Relaxed structures from a DFT study of Cu(111) under a methylated silica monolayer that faces it with 4 metal-bound oxygens per Si8O12 cell

They can include metastable forms and reference structures, such as a clean host or a free molecule. Learned potentials proposed many of the starting structures, and made any amorphous part.

A slab (C4Cu64H12O16Si8), relaxed in r2SCAN+rVV10 with the first 32 atoms held:
104
Lattice="10.07 0 0 -5.035 8.7208 0 0 0 30" pbc="T T F"
Cu 0 0 7.5
Cu 2.517 0 7.5
Cu 5.035 0 7.5
Cu 7.552 0 7.5
Cu -1.259 2.18 7.5
Cu 1.259 2.18 7.5
Cu 3.776 2.18 7.5
Cu 6.294 2.18 7.5
Cu -2.518 4.36 7.5
Cu 0 4.36 7.5
Cu 2.517 4.36 7.5
Cu 5.035 4.36 7.5
Cu -3.776 6.541 7.5
Cu -1.259 6.541 7.5
Cu 1.259 6.541 7.5
Cu 3.776 6.541 7.5
Cu 0 1.453 9.556
Cu 2.517 1.453 9.556
Cu 5.035 1.453 9.556
Cu 7.552 1.453 9.556
Cu -1.259 3.634 9.556
Cu 1.259 3.634 9.556
Cu 3.776 3.634 9.556
Cu 6.294 3.634 9.556
Cu -2.518 5.814 9.556
Cu 0 5.814 9.556
Cu 2.517 5.814 9.556
Cu 5.035 5.814 9.556
Cu -3.776 7.994 9.556
Cu -1.259 7.994 9.556
Cu 1.259 7.994 9.556
Cu 3.776 7.994 9.556
Cu 1.259 0.718 11.585
Cu 6.294 0.718 11.586
Cu -0.007 2.912 11.582
Cu 2.524 2.911 11.577
Cu 5.028 2.912 11.583
Cu 7.558 2.911 11.577
Cu -1.258 5.078 11.586
Cu 3.777 5.078 11.585
Cu -2.524 7.272 11.583
Cu 0.006 7.272 11.577
Cu 2.511 7.272 11.582
Cu 5.041 7.272 11.577
Cu 3.773 0.724 11.657
Cu 8.808 0.723 11.657
Cu 1.256 5.084 11.657
Cu 6.291 5.084 11.657
Cu 1.261 2.183 13.543
Cu 6.296 2.183 13.544
Cu -1.256 6.543 13.544
Cu 3.779 6.543 13.543
Cu 3.777 2.148 13.643
Cu 8.813 2.148 13.641
Cu 1.26 6.508 13.641
Cu 6.294 6.508 13.643
Cu 2.543 0.014 13.678
Cu 5.007 0.02 13.654
Cu 7.578 0.014 13.678
Cu 10.042 0.019 13.655
Cu 0.026 4.375 13.678
Cu 2.49 4.38 13.655
Cu 5.06 4.375 13.678
Cu 7.524 4.38 13.654
O -1.284 3.614 15.071
O 3.752 3.613 15.072
O -3.801 7.973 15.072
O 1.234 7.974 15.071
Si -1.564 3.293 16.628
Si 3.476 3.306 16.633
Si -4.076 7.666 16.633
Si 0.953 7.653 16.628
O 6.989 2.725 16.764
O 1.954 2.759 16.783
O -0.563 7.086 16.764
O 4.472 7.12 16.783
O -0.572 2.141 17.184
O 4.458 2.146 17.191
O -3.094 6.507 17.191
O 1.945 6.502 17.184
O 1.217 0.277 17.523
O 6.222 0.26 17.53
O -1.33 4.62 17.53
O 3.734 4.637 17.523
Si 0.943 1.868 17.7
Si 5.974 1.856 17.696
Si -1.579 6.217 17.696
Si 3.461 6.229 17.7
C 1.143 2.326 19.473
C 6.195 2.324 19.464
C -1.357 6.684 19.464
C 3.66 6.687 19.473
H 0.896 3.381 19.617
H 5.968 3.383 19.603
H -1.585 7.744 19.603
H 3.414 7.741 19.617
H 2.174 2.173 19.8
H 7.226 2.155 19.785
H -0.327 6.515 19.785
H 4.692 6.533 19.8
H 0.492 1.732 20.117
H 5.539 1.745 20.116
H -2.014 6.105 20.116
H 3.01 6.092 20.117

A slab (C4Cu64H12O16Si8), relaxed in r2SCAN+rVV10 with the first 32 atoms held:
104
Lattice="10.07 0 0 -5.035 8.7208 0 0 0 30" pbc="T T F"
Cu 0 0 7.5
Cu 2.517 0 7.5
Cu 5.035 0 7.5
Cu 7.552 0 7.5
Cu -1.259 2.18 7.5
Cu 1.259 2.18 7.5
Cu 3.776 2.18 7.5
Cu 6.294 2.18 7.5
Cu -2.518 4.36 7.5
Cu 0 4.36 7.5
Cu 2.517 4.36 7.5
Cu 5.035 4.36 7.5
Cu -3.776 6.541 7.5
Cu -1.259 6.541 7.5
Cu 1.259 6.541 7.5
Cu 3.776 6.541 7.5
Cu 0 1.453 9.556
Cu 2.517 1.453 9.556
Cu 5.035 1.453 9.556
Cu 7.552 1.453 9.556
Cu -1.259 3.634 9.556
Cu 1.259 3.634 9.556
Cu 3.776 3.634 9.556
Cu 6.294 3.634 9.556
Cu -2.518 5.814 9.556
Cu 0 5.814 9.556
Cu 2.517 5.814 9.556
Cu 5.035 5.814 9.556
Cu -3.776 7.994 9.556
Cu -1.259 7.994 9.556
Cu 1.259 7.994 9.556
Cu 3.776 7.994 9.556
Cu 1.258 0.718 11.585
Cu 6.293 0.718 11.585
Cu -0.006 2.911 11.576
Cu 2.524 2.912 11.582
Cu 5.029 2.911 11.576
Cu 7.559 2.912 11.582
Cu -1.26 5.078 11.585
Cu 3.775 5.078 11.585
Cu -2.524 7.272 11.576
Cu 0.006 7.272 11.582
Cu 2.511 7.272 11.576
Cu 5.041 7.272 11.582
Cu 3.779 0.723 11.656
Cu 8.814 0.723 11.656
Cu 1.262 5.084 11.656
Cu 6.297 5.084 11.656
Cu 1.256 2.183 13.543
Cu 6.291 2.183 13.543
Cu -1.262 6.543 13.543
Cu 3.773 6.543 13.543
Cu 3.775 2.148 13.64
Cu 8.81 2.148 13.64
Cu 1.257 6.508 13.64
Cu 6.292 6.508 13.64
Cu 2.545 0.02 13.653
Cu 5.009 0.015 13.678
Cu 7.58 0.02 13.653
Cu 10.044 0.015 13.678
Cu 0.028 4.38 13.653
Cu 2.491 4.375 13.678
Cu 5.063 4.38 13.653
Cu 7.526 4.375 13.678
O -1.234 3.613 15.069
O 3.801 3.613 15.069
O -3.751 7.974 15.069
O 1.284 7.974 15.069
Si -0.952 3.292 16.626
Si 4.083 3.292 16.626
Si -3.469 7.652 16.626
Si 1.565 7.652 16.626
O 0.566 2.727 16.76
O 5.601 2.727 16.76
O -1.952 7.088 16.76
O 3.083 7.088 16.76
O 3.095 2.137 17.181
O 8.129 2.137 17.181
O 0.577 6.497 17.181
O 5.612 6.497 17.181
O 1.325 0.257 17.528
O 6.36 0.257 17.528
O -1.192 4.618 17.528
O 3.843 4.618 17.528
Si 1.579 1.854 17.691
Si 6.614 1.854 17.691
Si -0.938 6.214 17.691
Si 4.097 6.214 17.691
C 1.363 2.325 19.458
C 6.398 2.325 19.458
C -1.154 6.685 19.458
C 3.881 6.685 19.458
H 1.594 3.384 19.595
H 6.629 3.384 19.595
H -0.923 7.745 19.595
H 4.112 7.745 19.595
H 0.333 2.159 19.782
H 5.368 2.159 19.782
H -2.184 6.52 19.782
H 2.851 6.52 19.782
H 2.02 1.745 20.11
H 7.055 1.745 20.11
H -0.498 6.106 20.11
H 4.537 6.106 20.11

A slab (C4Cu64H12O16Si8), relaxed in r2SCAN+rVV10 with the first 32 atoms held:
104
Lattice="10.07 0 0 -5.035 8.7208 0 0 0 30" pbc="T T F"
Cu 0 0 7.5
Cu 2.517 0 7.5
Cu 5.035 0 7.5
Cu 7.552 0 7.5
Cu -1.259 2.18 7.5
Cu 1.259 2.18 7.5
Cu 3.776 2.18 7.5
Cu 6.294 2.18 7.5
Cu -2.518 4.36 7.5
Cu 0 4.36 7.5
Cu 2.517 4.36 7.5
Cu 5.035 4.36 7.5
Cu -3.776 6.541 7.5
Cu -1.259 6.541 7.5
Cu 1.259 6.541 7.5
Cu 3.776 6.541 7.5
Cu 0 1.453 9.556
Cu 2.517 1.453 9.556
Cu 5.035 1.453 9.556
Cu 7.552 1.453 9.556
Cu -1.259 3.634 9.556
Cu 1.259 3.634 9.556
Cu 3.776 3.634 9.556
Cu 6.294 3.634 9.556
Cu -2.518 5.814 9.556
Cu 0 5.814 9.556
Cu 2.517 5.814 9.556
Cu 5.035 5.814 9.556
Cu -3.776 7.994 9.556
Cu -1.259 7.994 9.556
Cu 1.259 7.994 9.556
Cu 3.776 7.994 9.556
Cu 1.25 0.73 11.585
Cu 3.783 0.729 11.582
Cu 6.285 0.73 11.585
Cu 8.818 0.729 11.582
Cu 0 2.899 11.577
Cu 5.035 2.899 11.577
Cu -1.267 5.09 11.585
Cu 1.266 5.09 11.582
Cu 3.768 5.09 11.585
Cu 6.301 5.09 11.582
Cu -2.517 7.26 11.577
Cu 2.518 7.26 11.577
Cu 2.516 2.911 11.657
Cu 7.551 2.911 11.657
Cu -0.002 7.271 11.657
Cu 5.033 7.271 11.657
Cu 0 4.356 13.543
Cu 5.035 4.356 13.543
Cu -2.517 8.717 13.543
Cu 2.518 8.717 13.543
Cu 3.747 2.195 13.64
Cu 8.782 2.195 13.64
Cu 1.229 6.555 13.64
Cu 6.264 6.555 13.64
Cu 1.289 2.194 13.654
Cu 6.324 2.194 13.654
Cu 2.516 4.33 13.678
Cu 7.551 4.33 13.678
Cu -1.228 6.554 13.654
Cu 3.807 6.554 13.654
Cu -0.001 8.69 13.678
Cu 5.034 8.69 13.678
O -0.007 1.484 15.069
O 5.028 1.484 15.069
O -2.524 5.844 15.069
O 2.511 5.844 15.069
Si -0.146 1.888 16.626
Si 4.889 1.888 16.626
Si -2.663 6.249 16.626
Si 2.372 6.249 16.626
O 0.124 3.485 16.761
O 5.159 3.485 16.761
O -2.394 7.845 16.761
O 2.641 7.845 16.761
O 3.395 1.609 17.181
O 8.43 1.609 17.181
O 0.877 5.969 17.181
O 5.912 5.969 17.181
O 0.883 1.018 17.528
O 5.918 1.018 17.528
O -1.635 5.378 17.528
O 3.4 5.378 17.528
Si 2.392 0.439 17.692
Si 7.427 0.439 17.692
Si -0.126 4.799 17.692
Si 4.909 4.799 17.692
C 2.689 0.018 19.461
C 7.724 0.018 19.461
C 0.172 4.379 19.461
C 5.207 4.379 19.461
H 1.201 4.041 19.6
H 6.236 4.041 19.6
H -1.316 8.402 19.6
H 3.719 8.402 19.6
H -0.494 3.576 19.787
H 4.541 3.576 19.787
H -3.011 7.936 19.787
H 2.024 7.936 19.787
H 2.521 0.88 20.109
H 7.556 0.88 20.109
H 0.004 5.241 20.109
H 5.039 5.241 20.109

A slab (C4Cu64H12O16Si8), relaxed in r2SCAN+rVV10 with the first 32 atoms held:
104
Lattice="10.07 0 0 -5.035 8.7208 0 0 0 30" pbc="T T F"
Cu 0 0 7.5
Cu 2.517 0 7.5
Cu 5.035 0 7.5
Cu 7.552 0 7.5
Cu -1.259 2.18 7.5
Cu 1.259 2.18 7.5
Cu 3.776 2.18 7.5
Cu 6.294 2.18 7.5
Cu -2.517 4.361 7.5
Cu 0 4.361 7.5
Cu 2.517 4.361 7.5
Cu 5.035 4.361 7.5
Cu -3.776 6.541 7.5
Cu -1.259 6.541 7.5
Cu 1.259 6.541 7.5
Cu 3.776 6.541 7.5
Cu 0 1.454 9.556
Cu 2.517 1.454 9.556
Cu 5.035 1.454 9.556
Cu 7.552 1.454 9.556
Cu -1.259 3.634 9.556
Cu 1.259 3.634 9.556
Cu 3.776 3.634 9.556
Cu 6.294 3.634 9.556
Cu -2.517 5.814 9.556
Cu 0 5.814 9.556
Cu 2.517 5.814 9.556
Cu 5.035 5.814 9.556
Cu -3.776 7.994 9.556
Cu -1.259 7.994 9.556
Cu 1.259 7.994 9.556
Cu 3.776 7.994 9.556
Cu 1.259 0.719 11.578
Cu 6.296 0.72 11.581
Cu -0.006 2.915 11.586
Cu 2.525 2.909 11.581
Cu 5.025 2.908 11.586
Cu 7.559 2.911 11.578
Cu -1.257 5.08 11.581
Cu 3.776 5.079 11.578
Cu -2.527 7.269 11.586
Cu 0.007 7.271 11.578
Cu 2.512 7.275 11.586
Cu 5.042 7.269 11.581
Cu 3.772 0.727 11.657
Cu 8.809 0.73 11.657
Cu 1.256 5.091 11.657
Cu 6.29 5.088 11.657
Cu 1.259 2.175 13.544
Cu 6.298 2.183 13.544
Cu -1.254 6.543 13.544
Cu 3.776 6.536 13.544
Cu 5.008 0.018 13.637
Cu 10.041 0.014 13.637
Cu 2.489 4.375 13.637
Cu 7.526 4.378 13.637
Cu 2.539 0.005 13.66
Cu 7.587 0.025 13.674
Cu 3.772 2.138 13.674
Cu 8.817 2.159 13.66
Cu 0.035 4.385 13.674
Cu 5.057 4.366 13.66
Cu 1.265 6.519 13.66
Cu 6.29 6.498 13.674
O 3.744 3.619 15.072
O -1.262 3.669 15.072
O -3.809 7.98 15.072
O 1.255 8.03 15.072
Si -1.698 3.618 16.625
Si 3.57 4.022 16.625
Si 0.819 7.978 16.625
Si -3.982 8.383 16.625
O 1.305 1.259 16.748
O 7.115 2.601 16.748
O 3.822 5.619 16.748
O -0.438 6.961 16.748
O 5.355 0.706 17.159
O 2.066 3.73 17.159
O -2.197 5.067 17.159
O 4.584 8.091 17.159
O -0.468 3.103 17.547
O 4.631 3.215 17.547
O 2.049 7.463 17.547
O -2.921 7.575 17.547
Si 5.86 2.16 17.684
Si 1.059 2.567 17.684
Si -1.693 6.52 17.684
Si 3.577 6.927 17.684
C 6.377 2.076 19.45
C 1.391 2.16 19.45
C -1.175 6.437 19.45
C 3.908 6.52 19.45
H 7.187 1.352 19.572
H 2.422 1.821 19.572
H -0.366 5.713 19.572
H 4.94 6.181 19.572
H 0.73 1.361 19.795
H 6.739 3.048 19.795
H 3.248 5.721 19.795
H -0.813 7.408 19.795
H 5.551 1.776 20.097
H 1.238 3.026 20.097
H -2.002 6.136 20.097
H 3.755 7.386 20.097

A slab (C4Cu64H12O16Si8), relaxed in r2SCAN+rVV10 with the first 32 atoms held:
104
Lattice="10.07 0 0 -5.035 8.7208 0 0 0 30" pbc="T T F"
Cu 0 0 7.5
Cu 2.517 0 7.5
Cu 5.035 0 7.5
Cu 7.552 0 7.5
Cu -1.259 2.18 7.5
Cu 1.259 2.18 7.5
Cu 3.776 2.18 7.5
Cu 6.294 2.18 7.5
Cu -2.518 4.36 7.5
Cu 0 4.36 7.5
Cu 2.517 4.36 7.5
Cu 5.035 4.36 7.5
Cu -3.776 6.541 7.5
Cu -1.259 6.541 7.5
Cu 1.259 6.541 7.5
Cu 3.776 6.541 7.5
Cu 0 1.453 9.556
Cu 2.517 1.453 9.556
Cu 5.035 1.453 9.556
Cu 7.552 1.453 9.556
Cu -1.259 3.634 9.556
Cu 1.259 3.634 9.556
Cu 3.776 3.634 9.556
Cu 6.294 3.634 9.556
Cu -2.518 5.814 9.556
Cu 0 5.814 9.556
Cu 2.517 5.814 9.556
Cu 5.035 5.814 9.556
Cu -3.776 7.994 9.556
Cu -1.259 7.994 9.556
Cu 1.259 7.994 9.556
Cu 3.776 7.994 9.556
Cu 1.257 0.744 11.583
Cu 3.776 0.741 11.58
Cu 6.302 0.727 11.592
Cu 8.803 0.727 11.586
Cu 0 2.915 11.646
Cu 2.518 2.911 11.582
Cu 5.04 2.914 11.647
Cu 7.552 2.895 11.577
Cu -1.244 5.091 11.584
Cu 1.27 5.082 11.604
Cu 3.768 5.084 11.61
Cu 6.28 5.089 11.583
Cu -2.519 7.247 11.615
Cu 0.001 7.261 11.573
Cu 5.031 7.261 11.575
Cu 2.521 7.279 11.655
Cu -2.518 4.359 13.541
Cu 0.019 0.002 13.566
Cu 5.011 0.004 13.565
Cu 3.788 2.142 13.645
Cu -1.219 2.194 13.634
Cu 2.519 4.357 13.628
Cu -3.75 6.565 13.638
Cu -1.304 6.574 13.648
Cu 1.287 6.568 13.622
Cu 3.748 6.565 13.649
Cu -2.524 8.71 13.586
Cu 1.246 2.142 13.664
Cu 6.26 2.19 13.651
Cu -0.019 4.336 13.657
Cu 5.059 4.331 13.662
Cu 2.518 8.701 13.68
O 0.008 5.857 15.043
O 7.574 1.522 15.072
O 2.507 2.915 15.114
O 5.007 5.818 15.074
Si 7.726 1.975 16.615
Si 2.711 2.309 16.596
Si 0.214 6.304 16.582
Si 5.203 6.303 16.601
O 4.212 1.699 16.717
O 7.529 3.588 16.704
O 0.019 7.913 16.684
O 4.899 7.898 16.674
O 1.683 1.092 16.895
O 1.716 5.943 17.057
O -3.343 6.064 17.099
O -0.868 1.654 17.194
Si 0.273 0.536 17.473
Si 5.12 0.6 17.5
O 6.639 1.185 17.527
O -0.832 5.51 17.536
Si -2.34 4.907 17.645
O 4.231 5.482 17.606
O 2.501 3.468 17.713
Si 2.709 5.058 17.987
C 4.533 0.343 19.228
H -1.523 8.678 19.224
C 0.404 0.2 19.281
C 7.382 4.482 19.403
H 6.354 4.128 19.507
H -3.938 8.1 19.478
H 4.464 8.642 19.689
H 0.758 1.081 19.821
H 4.542 1.277 19.793
H -2.02 3.69 19.751
C 2.387 5.387 19.77
H 0.128 8.343 19.754
H 1.362 5.111 20.028
H 2.522 6.446 19.998
H -2.557 5.347 20.055
H 3.063 4.815 20.408

A slab (C4H16O16Si8), relaxed in r2SCAN+rVV10 with the first 44 atoms held:
44
Lattice="10.07 0 0 -5.035 8.7208 0 0 0 30" pbc="T T F"
Si -2.363 7.638 17.88
H 0.398 2.952 15.609
H 3.465 0.227 16.248
H 2.922 2.709 16.206
O 3.842 2.415 16.287
O 1.55 7.596 16.332
H 0.595 7.74 16.289
O 0.874 2.868 16.439
O -1.557 8.016 16.51
O 6.05 2.138 17.635
Si 4.636 2.92 17.62
O 4.932 4.506 17.64
O -3.68 6.733 17.602
O 3.716 6.83 17.578
O 8.74 2.093 17.725
Si 0.005 2.997 17.823
Si 2.217 7.396 17.791
O -0.458 4.514 18.111
Si 5.014 6.045 18.163
Si 7.356 1.677 18.493
O 7.337 0.065 18.629
O 2.229 0.283 18.62
O 1.335 6.374 18.697
O -1.323 6.851 18.839
O 3.715 2.517 18.91
O 1.03 2.556 18.994
Si -0.126 5.78 19.082
Si 2.373 1.71 19.373
C 5.005 6.098 20.01
H 7.292 3.547 20.062
C 7.307 2.459 20.163
H 4.119 5.596 20.405
H 5.887 5.61 20.431
H 4.994 7.132 20.362
H 6.409 2.161 20.709
H 8.179 2.188 20.762
C -0.1 5.301 20.86
H 0.645 4.524 21.035
C 2.443 1.483 21.196
H -1.068 4.923 21.19
H 3.3 0.865 21.471
H 0.156 6.163 21.479
H 1.541 0.99 21.563
H 2.541 2.441 21.71

A slab (C4H16O16Si8), relaxed in r2SCAN+rVV10 with the first 44 atoms held:
44
Lattice="10.07 0 0 -5.035 8.7208 0 0 0 30" pbc="T T F"
Si 4.65 7.076 17.732
H -0.093 7.718 15.531
H 5.987 1.297 16.152
O 6.188 2.242 16.234
H 4.1 3.01 16.205
H 4.135 5.489 16.241
O 4.483 6.391 16.278
O 0.056 8.178 16.361
O 3.305 3.491 16.474
O 4.9 8.657 17.51
O 8.546 2.16 17.589
O 1.133 2.294 17.564
Si 7.02 2.685 17.566
O 7.039 4.301 17.574
O -1.709 6.646 17.649
Si -0.262 7.359 17.744
Si 2.572 2.989 17.844
O 0.83 6.207 18.031
Si -0.157 1.447 18.111
Si -2.766 5.665 18.424
O 3.532 1.933 18.6
O 5.904 6.464 18.565
O 3.331 6.823 18.649
O 2.401 4.288 18.793
O 6.214 2.087 18.857
O -0.136 8.467 18.915
Si 2.076 5.863 19.023
Si 4.848 1.324 19.323
C -0.125 1.394 19.957
H -1.175 4.681 19.995
C -2.11 5.237 20.094
H 0.759 0.856 20.308
H 9.062 0.879 20.341
H -0.101 2.397 20.39
H 7.253 4.611 20.643
H -1.91 6.131 20.689
C 1.655 6.137 20.794
H 1.361 7.175 20.961
H 0.834 5.497 21.119
C 4.71 1.463 21.151
H 4.616 2.509 21.449
H 2.52 5.924 21.424
H 3.833 0.928 21.518
H 5.592 1.052 21.644

A slab (C4H16O16Si8), relaxed in r2SCAN+rVV10 with the first 44 atoms held:
44
Lattice="10.07 0 0 -5.035 8.7208 0 0 0 30" pbc="T T F"
Si 6.428 4.464 17.631
H 2.162 4.327 15.657
H 5.751 5.982 16.158
H -2.144 6.997 16.225
O 6.508 5.389 16.288
H 3.322 6.726 16.325
O -1.74 7.871 16.304
O 2.067 4.919 16.406
O 4.064 7.321 16.504
O 0.247 3.299 17.534
O 8.858 1.063 17.607
O 7.703 3.476 17.647
O 5.078 3.569 17.649
O 3.662 1.291 17.739
Si -1.252 8.397 17.748
Si 1.483 4.305 17.808
Si 3.983 8.192 17.884
O 0.303 8.053 18.062
Si -1.093 2.6 18.153
Si 4.017 2.679 18.509
O 2.634 3.524 18.629
O 1.028 5.584 18.677
O 5.37 7.948 18.675
O 2.767 7.628 18.792
O 6.44 5.474 18.914
O -2.118 7.7 18.941
Si 1.231 7.158 19.043
Si -3.543 7.043 19.37
C -1.007 2.606 19.997
H 5.649 1.815 20.103
C 4.699 2.348 20.189
H -0.119 2.069 20.339
H 8.189 2.125 20.441
H -0.954 3.628 20.377
H 4.884 3.28 20.727
H 4.021 1.733 20.785
C 0.813 7.374 20.823
H -0.237 7.134 20.998
C -3.708 7.1 21.201
H 0.985 8.398 21.159
H 1.423 6.71 21.438
H 5.39 6.71 21.511
H -3.622 8.123 21.571
H -2.936 6.498 21.684
